Relaxed structures: Fm-3m Al(110) on Pm-3n V3Sn(110)

3 cells of Al(110) on 1 of V3Sn(110), with [1-1-2] along [001]; the film is strained by +1.1% and +1.1% in the plane and −0.7% along its normal. The learned potential PET-MAD placed the film on the substrate, for up to three pairs of terminations. DFT then relaxed up to 6 Å on each side of the interface, with the rest of the substrate held and the rest of the film rigid, and the same atoms of each slab alone.

The interface (27 Al, 8 Sn and 24 V atoms), relaxed in r2SCAN+rVV10:
59
Lattice="4.9276 0 0 0 6.9687 0 0 0 38.4" pbc="T T F"
Sn 0.003 0.011 6.59
Sn 2.466 3.467 6.592
V 0.002 4.309 7.533
V 2.465 6.139 7.538
V 1.23 1.741 8.425
V 3.698 1.738 8.427
V 2.461 4.414 9.182
V 4.924 6.039 9.18
Sn 4.926 3.485 10.128
Sn 2.461 6.967 10.129
V 4.925 0.873 10.957
V 2.461 2.613 10.957
V 1.232 5.226 11.835
V 3.696 5.226 11.835
V 2.464 0.871 12.706
V 0 2.613 12.706
Sn 0 0 13.577
Sn 2.464 3.484 13.577
V 4.919 4.352 14.401
V 2.476 6.088 14.406
V 1.225 1.76 15.258
V 3.692 1.752 15.298
V 2.506 4.359 16.179
V 4.861 6.119 16.199
Sn 2.367 0.033 16.982
Sn 0.05 3.471 16.993
V 4.861 0.901 17.976
V 2.482 2.601 17.992
V 3.834 5.364 18.501
V 1.35 5.106 18.913
V 2.691 0.574 19.608
V 4.341 2.85 19.578
Al 0.191 0.284 20.536
Al 1.8 2.784 20.651
Al 3.293 5.101 20.911
Al 0.837 4.939 21.998
Al 2.458 0.376 22.203
Al 4.163 2.586 22.155
Al 0.057 0.322 23.504
Al 1.703 2.711 23.525
Al 3.335 5.012 23.561
Al 2.531 0.375 24.93
Al 4.172 2.689 24.915
Al 0.886 5.012 24.896
Al 0.076 0.383 26.314
Al 1.719 2.706 26.314
Al 3.361 5.028 26.314
Al 2.54 0.382 27.739
Al 4.182 2.705 27.739
Al 0.897 5.028 27.739
Al 0.077 0.382 29.094
Al 1.72 2.705 29.094
Al 3.362 5.028 29.094
Al 2.535 0.374 30.561
Al 4.178 2.697 30.561
Al 0.893 5.02 30.561
Al 0.071 0.374 31.848
Al 1.714 2.697 31.848
Al 3.356 5.02 31.848

The slab of Pm-3n V3Sn(110) alone (8 Sn and 24 V atoms), relaxed in r2SCAN+rVV10:
32
Lattice="4.9276 0 0 0 6.9687 0 0 0 25.92" pbc="T T F"
Sn 0.003 0.011 6.513
Sn 2.466 3.467 6.515
V 0.002 4.309 7.455
V 2.465 6.139 7.46
V 1.23 1.741 8.347
V 3.698 1.738 8.35
V 2.461 4.414 9.105
V 4.924 6.039 9.102
Sn 4.926 3.485 10.051
Sn 2.461 6.967 10.052
V 4.925 0.873 10.879
V 2.461 2.613 10.88
V 1.232 5.226 11.757
V 3.696 5.226 11.757
V 2.464 0.871 12.628
V 0 2.613 12.628
Sn 0 0 13.499
Sn 2.464 3.484 13.499
V 4.927 4.352 14.359
V 2.463 6.1 14.364
V 1.233 1.742 15.152
V 3.697 1.744 15.152
V 2.467 4.429 16.123
V 0.003 6.031 16.129
Sn 2.466 0.096 16.914
Sn 0.003 3.395 16.909
V 0.002 0.912 18.178
V 2.467 2.583 18.181
V 3.7 5.229 18.55
V 1.23 5.231 18.55
V 2.468 0.767 19.474
V 0.01 2.732 19.47

The strained slab of Fm-3m Al(110) alone (27 Al atoms), relaxed in r2SCAN+rVV10:
27
Lattice="4.9276 0 0 0 6.9687 0 0 0 25.6" pbc="T T F"
Al 0.077 0.413 7.202
Al 1.719 2.736 7.202
Al 3.362 5.059 7.202
Al 2.541 0.413 8.546
Al 4.183 2.736 8.546
Al 0.898 5.059 8.546
Al 0.077 0.413 9.966
Al 1.72 2.736 9.966
Al 3.362 5.059 9.966
Al 2.541 0.413 11.352
Al 4.184 2.736 11.352
Al 0.899 5.059 11.352
Al 0.078 0.414 12.794
Al 1.72 2.737 12.794
Al 3.363 5.06 12.794
Al 2.541 0.413 14.219
Al 4.184 2.736 14.219
Al 0.899 5.059 14.219
Al 0.079 0.413 15.574
Al 1.721 2.736 15.574
Al 3.364 5.059 15.574
Al 2.537 0.405 17.041
Al 4.179 2.728 17.041
Al 0.894 5.051 17.041
Al 0.073 0.405 18.328
Al 1.715 2.728 18.328
Al 3.358 5.051 18.328

The interface (27 Al, 8 Sn and 24 V atoms), relaxed in r2SCAN+rVV10:
59
Lattice="4.9276 0 0 0 6.9687 0 0 0 40.32" pbc="T T F"
Sn 0.034 0.088 7.18
V 0.025 4.43 8.244
V 2.497 6.261 8.213
V 1.261 1.73 9.125
V 3.685 1.718 9.116
V 2.461 4.391 9.665
V 0.003 6.047 9.774
Sn 4.925 3.514 10.781
Sn 2.468 6.914 10.81
V 0.005 0.89 11.59
V 2.461 2.611 11.561
V 1.222 5.217 12.527
V 3.713 5.215 12.53
V 2.464 0.871 13.339
V 0 2.613 13.339
Sn 0 0 14.21
Sn 2.464 3.484 14.21
V 0 4.355 15.081
V 2.464 6.098 15.081
V 1.23 1.754 15.939
V 3.699 1.752 15.932
V 2.488 4.353 16.829
V 4.906 6.092 16.832
Sn 2.438 6.957 17.643
Sn 0.03 3.5 17.691
V 2.494 2.58 18.508
V 4.904 0.877 18.589
V 3.707 5.281 19.374
V 1.217 5.275 19.526
V 2.256 0.862 20.184
V 0.177 2.561 20.247
Al 4.735 0.095 21.043
Sn 2.663 3.368 21.067
Al 0.12 4.467 22.001
Al 2.306 6.135 22.007
Al 1.073 1.753 22.951
Al 2.718 4.098 23.718
Al 4.444 6.489 23.674
Al 3.554 1.797 24.828
Al 0.277 4.074 24.854
Al 1.953 6.495 24.864
Al 1.104 1.799 26.233
Al 4.398 6.436 26.329
Al 2.74 4.138 26.352
Al 3.569 1.805 27.685
Al 0.284 4.128 27.685
Al 1.927 6.451 27.685
Al 1.105 1.805 29.11
Al 2.747 4.128 29.11
Al 4.39 6.45 29.11
Al 3.57 1.805 30.465
Al 0.285 4.128 30.465
Al 1.928 6.45 30.465
Al 1.101 1.797 31.932
Al 2.743 4.12 31.932
Al 4.386 6.443 31.932
Al 3.564 1.797 33.22
Al 0.279 4.12 33.22
Al 1.922 6.443 33.22

The slab of Pm-3n V3Sn(110) alone (8 Sn and 24 V atoms), relaxed in r2SCAN+rVV10:
32
Lattice="4.9276 0 0 0 6.9687 0 0 0 28" pbc="T T F"
Sn 0.034 0.088 6.967
V 0.025 4.43 8.031
V 2.497 6.261 8
V 1.261 1.73 8.912
V 3.685 1.718 8.902
V 2.461 4.391 9.451
V 0.003 6.047 9.561
Sn 4.925 3.514 10.567
Sn 2.468 6.914 10.596
V 2.461 2.611 11.348
V 0.005 0.89 11.377
V 1.222 5.217 12.313
V 3.713 5.215 12.316
V 2.464 0.871 13.125
V 0 2.613 13.125
Sn 0 0 13.996
Sn 2.464 3.484 13.996
V 0 4.355 14.867
V 2.464 6.098 14.867
V 1.258 1.716 15.67
V 3.72 1.76 15.705
V 2.571 4.393 16.621
V 0.02 6.095 16.636
Sn 0.091 3.444 17.418
Sn 2.473 0.054 17.461
V 2.541 2.601 18.46
V 4.909 0.913 18.555
V 1.306 5.201 19.147
V 3.861 5.281 19.058
V 2.996 0.93 20.006
V 0.417 2.89 20.021
Sn 2.864 3.646 21.022
